Relaxed structures: P4/nmm ThOS(001) on P63mc CdBr2(0001) [4H polytype]

5 cells of ThOS(001) on 6 of CdBr2(0001), with [100] along [11-20]; the film is strained by +4.5% and +0.6% in the plane and −2.5% along its normal. The learned potential PET-MAD placed the film on the substrate, for up to three pairs of terminations. DFT then relaxed up to 6 Å on each side of the interface, with the rest of the substrate held and the rest of the film rigid, and the same atoms of each slab alone.

The interface (48 Br, 24 Cd, 40 O, 40 S and 40 Th atoms), relaxed in r2SCAN+rVV10:
192
Lattice="3.99 0 0 0 20.7324 0 0 0 64" pbc="T T F"
Br 0 2.3 7.183
Br 1.995 5.755 7.183
Br 0 9.21 7.183
Br 1.995 12.666 7.183
Br 0 16.121 7.183
Br 1.995 19.576 7.183
Cd 1.996 1.148 8.744
Cd 0.001 4.603 8.744
Cd 1.996 8.059 8.744
Cd 0.001 11.514 8.744
Cd 1.996 14.97 8.744
Cd 0.001 18.425 8.744
Br 1.995 3.451 10.305
Br 0 6.907 10.305
Br 1.995 10.362 10.305
Br 0 13.818 10.305
Br 1.995 17.273 10.305
Br 0 20.728 10.305
Br 1.995 1.152 13.447
Br 0 4.607 13.447
Br 1.995 8.063 13.447
Br 0 11.518 13.447
Br 1.995 14.973 13.447
Br 0 18.429 13.447
Cd 0 2.304 15.018
Cd 1.995 5.759 15.018
Cd 0 9.214 15.018
Cd 1.995 12.67 15.018
Cd 0 16.125 15.018
Cd 1.995 19.581 15.018
Br 0 0 16.588
Br 1.995 3.455 16.588
Br 0 6.911 16.588
Br 1.995 10.366 16.588
Br 0 13.822 16.588
Br 1.995 17.277 16.588
Br 0 2.304 19.753
Br 1.995 5.759 19.753
Br 0 9.214 19.753
Br 1.995 12.67 19.753
Br 0 16.125 19.753
Br 1.995 19.581 19.753
Cd 1.995 1.152 21.324
Cd 0 4.607 21.324
Cd 1.995 8.063 21.324
Cd 0 11.518 21.324
Cd 1.995 14.973 21.324
Cd 0 18.429 21.324
Br 0 0 22.895
Br 1.995 3.455 22.895
Br 0 6.911 22.895
Br 1.995 10.366 22.895
Br 0 13.822 22.895
Br 1.995 17.277 22.895
Br 0.005 4.593 25.833
Br 2.018 1.085 25.924
Br 2.02 8.113 25.952
Br 0.01 11.562 26.18
Br 3.988 18.347 26.159
Br 2.038 14.974 26.305
Cd 0.005 2.316 27.419
Cd 2.022 5.736 27.387
Cd 0.002 9.163 27.584
Cd 2.017 19.607 27.622
Cd 2.044 12.622 27.805
Cd 0.005 16.127 27.869
Br 1.975 3.464 28.968
Br 0.058 6.797 29
Br 0.056 0.113 29.102
Br 1.956 10.222 29.228
Br 0.11 13.776 29.389
Br 1.943 17.392 29.36
S 3.221 3.268 32.35
S 3.132 7.438 32.36
S 3.192 11.577 32.355
S 3.181 15.71 32.361
S 3.139 19.838 32.365
Th 1.177 13.64 33.449
Th 1.18 17.781 33.446
Th 1.18 1.198 33.459
Th 1.179 5.346 33.46
Th 1.179 9.499 33.451
O 3.175 1.2 34.732
O 3.175 5.346 34.73
O 3.172 9.498 34.736
O 3.175 13.639 34.736
O 3.172 17.782 34.738
O 1.191 3.273 34.776
O 1.168 7.419 34.777
O 1.183 11.567 34.774
O 1.181 15.711 34.773
O 1.17 19.86 34.777
Th 3.169 7.426 36.046
Th 3.175 11.571 36.045
Th 3.175 15.712 36.043
Th 3.17 19.851 36.045
Th 3.179 3.271 36.051
S 1.179 1.2 37.102
S 1.179 5.347 37.102
S 1.179 9.493 37.102
S 1.179 13.64 37.102
S 1.179 17.786 37.102
S 3.174 3.273 38.955
S 3.174 7.42 38.955
S 3.174 11.566 38.955
S 3.174 15.713 38.955
S 3.174 19.859 38.955
Th 1.178 1.199 40.013
Th 1.178 5.346 40.013
Th 1.178 9.492 40.013
Th 1.178 13.639 40.013
Th 1.178 17.785 40.013
O 3.173 1.199 41.312
O 1.178 3.273 41.332
O 3.173 5.346 41.312
O 1.178 7.419 41.332
O 3.173 9.492 41.312
O 1.178 11.566 41.332
O 3.173 13.639 41.312
O 1.178 15.712 41.332
O 3.173 17.785 41.312
O 1.178 19.859 41.332
Th 3.174 3.272 42.63
Th 3.174 7.419 42.63
Th 3.174 11.565 42.63
Th 3.174 15.712 42.63
Th 3.174 19.858 42.63
S 1.179 1.2 43.689
S 1.179 5.347 43.689
S 1.179 9.493 43.689
S 1.179 13.64 43.689
S 1.179 17.786 43.689
S 3.174 3.273 45.542
S 3.174 7.42 45.542
S 3.174 11.566 45.542
S 3.174 15.713 45.542
S 3.174 19.859 45.542
Th 1.178 1.199 46.6
Th 1.178 5.346 46.6
Th 1.178 9.492 46.6
Th 1.178 13.639 46.6
Th 1.178 17.785 46.6
O 3.173 1.199 47.9
O 1.178 3.273 47.919
O 3.173 5.346 47.9
O 1.178 7.419 47.919
O 3.173 9.492 47.9
O 1.178 11.566 47.919
O 3.173 13.639 47.9
O 1.178 15.712 47.919
O 3.173 17.785 47.9
O 1.178 19.859 47.919
Th 3.174 3.272 49.217
Th 3.174 7.419 49.217
Th 3.174 11.565 49.217
Th 3.174 15.712 49.217
Th 3.174 19.858 49.217
S 1.179 1.2 50.276
S 1.179 5.347 50.276
S 1.179 9.493 50.276
S 1.179 13.64 50.276
S 1.179 17.786 50.276
S 3.174 3.273 52.129
S 3.174 7.42 52.129
S 3.174 11.566 52.129
S 3.174 15.713 52.129
S 3.174 19.859 52.129
Th 1.177 1.2 53.186
Th 1.177 5.347 53.186
Th 1.177 9.493 53.186
Th 1.177 13.64 53.186
Th 1.177 17.786 53.186
O 3.174 1.198 54.468
O 1.18 3.273 54.492
O 3.174 5.344 54.468
O 1.18 7.419 54.492
O 3.174 9.491 54.468
O 1.18 11.566 54.492
O 3.174 13.637 54.468
O 1.18 15.712 54.492
O 3.174 17.784 54.468
O 1.18 19.859 54.492
Th 3.173 3.267 55.756
Th 3.173 7.414 55.756
Th 3.173 11.56 55.756
Th 3.173 15.707 55.756
Th 3.173 19.853 55.756
S 1.169 1.203 56.854
S 1.169 5.349 56.854
S 1.169 9.496 56.854
S 1.169 13.642 56.854
S 1.169 17.789 56.854

The strained slab of P4/nmm ThOS(001) alone (40 O, 40 S and 40 Th atoms), relaxed in r2SCAN+rVV10:
120
Lattice="3.99 0 0 0 20.7324 0 0 0 38.4" pbc="T T F"
S 3.178 3.273 6.923
S 3.178 7.42 6.923
S 3.178 11.566 6.923
S 3.178 15.713 6.923
S 3.178 19.859 6.923
Th 1.183 1.199 8.041
Th 1.183 5.345 8.041
Th 1.183 9.492 8.041
Th 1.183 13.638 8.041
Th 1.183 17.785 8.041
O 3.179 1.2 9.32
O 3.179 5.346 9.32
O 3.179 9.492 9.32
O 3.179 13.639 9.32
O 3.179 17.785 9.32
O 1.184 3.273 9.361
O 1.184 7.42 9.361
O 1.184 11.566 9.361
O 1.184 15.713 9.361
O 1.184 19.859 9.361
Th 3.179 3.273 10.635
Th 3.179 7.419 10.635
Th 3.179 11.566 10.635
Th 3.179 15.712 10.635
Th 3.179 19.859 10.635
S 1.184 1.2 11.688
S 1.184 5.346 11.688
S 1.184 9.493 11.688
S 1.184 13.639 11.688
S 1.184 17.785 11.688
S 3.18 3.273 13.54
S 3.18 7.419 13.54
S 3.18 11.566 13.54
S 3.18 15.712 13.54
S 3.18 19.859 13.54
Th 1.184 1.199 14.599
Th 1.184 5.345 14.599
Th 1.184 9.492 14.599
Th 1.184 13.638 14.599
Th 1.184 17.785 14.599
O 3.179 1.199 15.898
O 1.184 3.272 15.918
O 3.179 5.345 15.898
O 1.184 7.419 15.918
O 3.179 9.492 15.898
O 1.184 11.565 15.918
O 3.179 13.638 15.898
O 1.184 15.712 15.918
O 3.179 17.785 15.898
O 1.184 19.858 15.918
Th 3.179 3.272 17.216
Th 3.179 7.418 17.216
Th 3.179 11.565 17.216
Th 3.179 15.711 17.216
Th 3.179 19.858 17.216
S 1.184 1.2 18.275
S 1.184 5.346 18.275
S 1.184 9.493 18.275
S 1.184 13.639 18.275
S 1.184 17.785 18.275
S 3.18 3.273 20.128
S 3.18 7.419 20.128
S 3.18 11.566 20.128
S 3.18 15.712 20.128
S 3.18 19.859 20.128
Th 1.184 1.199 21.186
Th 1.184 5.345 21.186
Th 1.184 9.492 21.186
Th 1.184 13.638 21.186
Th 1.184 17.785 21.186
O 3.179 1.199 22.486
O 1.184 3.272 22.505
O 3.179 5.345 22.486
O 1.184 7.419 22.505
O 3.179 9.492 22.486
O 1.184 11.565 22.505
O 3.179 13.638 22.486
O 1.184 15.712 22.505
O 3.179 17.785 22.486
O 1.184 19.858 22.505
Th 3.179 3.272 23.803
Th 3.179 7.418 23.803
Th 3.179 11.565 23.803
Th 3.179 15.711 23.803
Th 3.179 19.858 23.803
S 1.184 1.2 24.862
S 1.184 5.346 24.862
S 1.184 9.493 24.862
S 1.184 13.639 24.862
S 1.184 17.785 24.862
S 3.18 3.273 26.715
S 3.18 7.419 26.715
S 3.18 11.566 26.715
S 3.18 15.712 26.715
S 3.18 19.859 26.715
Th 1.182 1.2 27.772
Th 1.182 5.346 27.772
Th 1.182 9.493 27.772
Th 1.182 13.639 27.772
Th 1.182 17.786 27.772
O 3.179 1.197 29.054
O 1.186 3.272 29.077
O 3.179 5.344 29.054
O 1.186 7.419 29.077
O 3.179 9.49 29.054
O 1.186 11.565 29.077
O 3.179 13.637 29.054
O 1.186 15.712 29.077
O 3.179 17.783 29.054
O 1.186 19.858 29.077
Th 3.178 3.267 30.341
Th 3.178 7.413 30.341
Th 3.178 11.56 30.341
Th 3.178 15.706 30.341
Th 3.178 19.853 30.341
S 1.175 1.202 31.44
S 1.175 5.349 31.44
S 1.175 9.495 31.44
S 1.175 13.642 31.44
S 1.175 17.788 31.44
